Relaxed structures: Im-3m Mo(110) on Ibam SiS2(010)

9 cells of Mo(110) on 2 of SiS2(010), with [1-1-1] along [101]; the film is strained by +1.8% and −4.1% in the plane and +0.8% along its normal. The learned potential PET-MAD placed the film on the substrate, for up to three pairs of terminations. DFT then relaxed up to 6 Å on each side of the interface, with the rest of the substrate held and the rest of the film rigid, and the same atoms of each slab alone.

The interface (Mo54S32Si16), relaxed in r2SCAN+rVV10:
102
Lattice="5.5245 5.5796 0 -5.5245 5.5796 0 0 0 43.2" pbc="T T F"
S -0.003 3.941 6.67
S -2.764 7.226 6.667
S 2.76 7.226 6.667
S -0.003 9.521 6.67
Si -1.384 2.793 7.821
Si 1.379 2.792 7.82
Si -1.384 8.373 7.821
Si 1.379 8.372 7.82
S -0.002 1.631 8.957
S -2.765 3.947 8.962
S 2.759 3.947 8.962
S -0.002 7.21 8.957
S 0 4.412 11.531
S -2.762 6.747 11.531
S 2.762 6.747 11.531
S 0 9.992 11.531
Si -4.143 5.58 12.659
Si -1.381 5.58 12.659
Si 1.381 5.58 12.659
Si 4.143 5.58 12.659
S 0 1.167 13.787
S -2.762 4.412 13.787
S 2.762 4.412 13.787
S 0 6.747 13.787
S 0 3.957 16.277
S -2.762 7.202 16.277
S 2.762 7.202 16.277
S 0 9.537 16.277
Si -1.381 2.79 17.406
Si 1.381 2.79 17.406
Si -1.381 8.369 17.406
Si 1.381 8.369 17.406
S 0 1.623 18.534
S -2.762 3.957 18.534
S 2.762 3.957 18.534
S 0 7.202 18.534
S -2.776 6.651 20.613
S 0.418 4.706 21.342
S -0.299 10.242 21.346
Si -1.321 5.733 21.884
Si -4.136 5.719 21.987
S 3.001 6.787 22.795
S -2.693 4.429 22.945
S -0.413 7.255 23.141
Si 1.139 5.696 23.23
Si 4.312 5.096 23.348
S 0.61 1.498 23.499
S 2.685 3.581 23.54
Mo -2.812 4.292 25.429
Mo -5.316 5.562 25.415
Mo 3.237 6.845 25.408
Mo -3.399 7.407 25.389
Mo -0.405 3.038 25.475
Mo 1.5 4.843 25.473
Mo -1.002 6.195 25.461
Mo 0.869 8.008 25.517
Mo -1.526 9.248 25.619
Mo -0.054 1.494 27.636
Mo -3.125 5.812 27.637
Mo -2.497 2.727 27.681
Mo 1.808 3.307 27.7
Mo -0.649 4.576 27.651
Mo 3.646 5.193 27.679
Mo 1.183 6.446 27.676
Mo -1.279 7.666 27.68
Mo 0.61 9.526 27.703
Mo -0.354 3.031 29.919
Mo -2.792 4.277 29.929
Mo 1.495 4.894 29.923
Mo -5.257 5.511 29.921
Mo -0.965 6.129 29.925
Mo 3.337 6.76 29.924
Mo -3.426 7.374 29.909
Mo 0.879 7.994 29.922
Mo -1.572 9.233 29.928
Mo -0.041 1.476 32.16
Mo -2.496 2.716 32.16
Mo 1.801 3.336 32.16
Mo -0.655 4.575 32.16
Mo 3.642 5.195 32.16
Mo -3.11 5.815 32.16
Mo 1.187 6.435 32.16
Mo -1.268 7.675 32.16
Mo 0.573 9.535 32.16
Mo -0.346 3.022 34.398
Mo -2.801 4.262 34.398
Mo 1.496 4.882 34.398
Mo -5.256 5.502 34.398
Mo -0.96 6.122 34.398
Mo 3.337 6.741 34.398
Mo -3.415 7.361 34.398
Mo 0.882 7.981 34.398
Mo -1.573 9.221 34.398
Mo -0.039 1.474 36.559
Mo -2.495 2.714 36.559
Mo 1.802 3.334 36.559
Mo -0.653 4.574 36.559
Mo 3.644 5.194 36.559
Mo -3.108 5.814 36.559
Mo 1.188 6.433 36.559
Mo -1.267 7.673 36.559
Mo 0.575 9.533 36.559

The strained slab of Im-3m Mo(110) alone (Mo54), relaxed in r2SCAN+rVV10:
54
Lattice="5.5245 5.5796 0 -5.5245 5.5796 0 0 0 25.6" pbc="T T F"
Mo -0.363 3.032 7.273
Mo -2.818 4.272 7.273
Mo 1.479 4.892 7.273
Mo -5.274 5.512 7.273
Mo -0.977 6.132 7.273
Mo 3.32 6.751 7.273
Mo -3.432 7.371 7.273
Mo 0.865 7.991 7.273
Mo -1.59 9.231 7.273
Mo -0.056 1.482 9.419
Mo -2.511 2.722 9.419
Mo 1.786 3.342 9.419
Mo -0.67 4.582 9.419
Mo 3.627 5.202 9.419
Mo -3.125 5.822 9.419
Mo 1.172 6.442 9.419
Mo -1.284 7.682 9.419
Mo 0.558 9.542 9.419
Mo -0.363 3.032 11.678
Mo -2.818 4.272 11.678
Mo 1.479 4.892 11.678
Mo -5.274 5.512 11.678
Mo -0.977 6.132 11.678
Mo 3.32 6.752 11.678
Mo -3.432 7.372 11.678
Mo 0.865 7.992 11.678
Mo -1.591 9.232 11.678
Mo -0.056 1.482 13.916
Mo -2.512 2.722 13.916
Mo 1.785 3.342 13.916
Mo -0.67 4.582 13.916
Mo 3.627 5.202 13.916
Mo -3.125 5.822 13.916
Mo 1.171 6.442 13.916
Mo -1.284 7.682 13.916
Mo 0.557 9.542 13.916
Mo -0.361 3.029 16.154
Mo -2.817 4.268 16.154
Mo 1.48 4.888 16.154
Mo -5.272 5.508 16.154
Mo -0.975 6.128 16.154
Mo 3.322 6.748 16.154
Mo -3.43 7.368 16.154
Mo 0.866 7.988 16.154
Mo -1.589 9.228 16.154
Mo -0.055 1.481 18.316
Mo -2.51 2.72 18.316
Mo 1.787 3.341 18.316
Mo -0.669 4.58 18.316
Mo 3.628 5.2 18.316
Mo -3.124 5.82 18.316
Mo 1.173 6.44 18.316
Mo -1.282 7.68 18.316
Mo 0.559 9.54 18.316
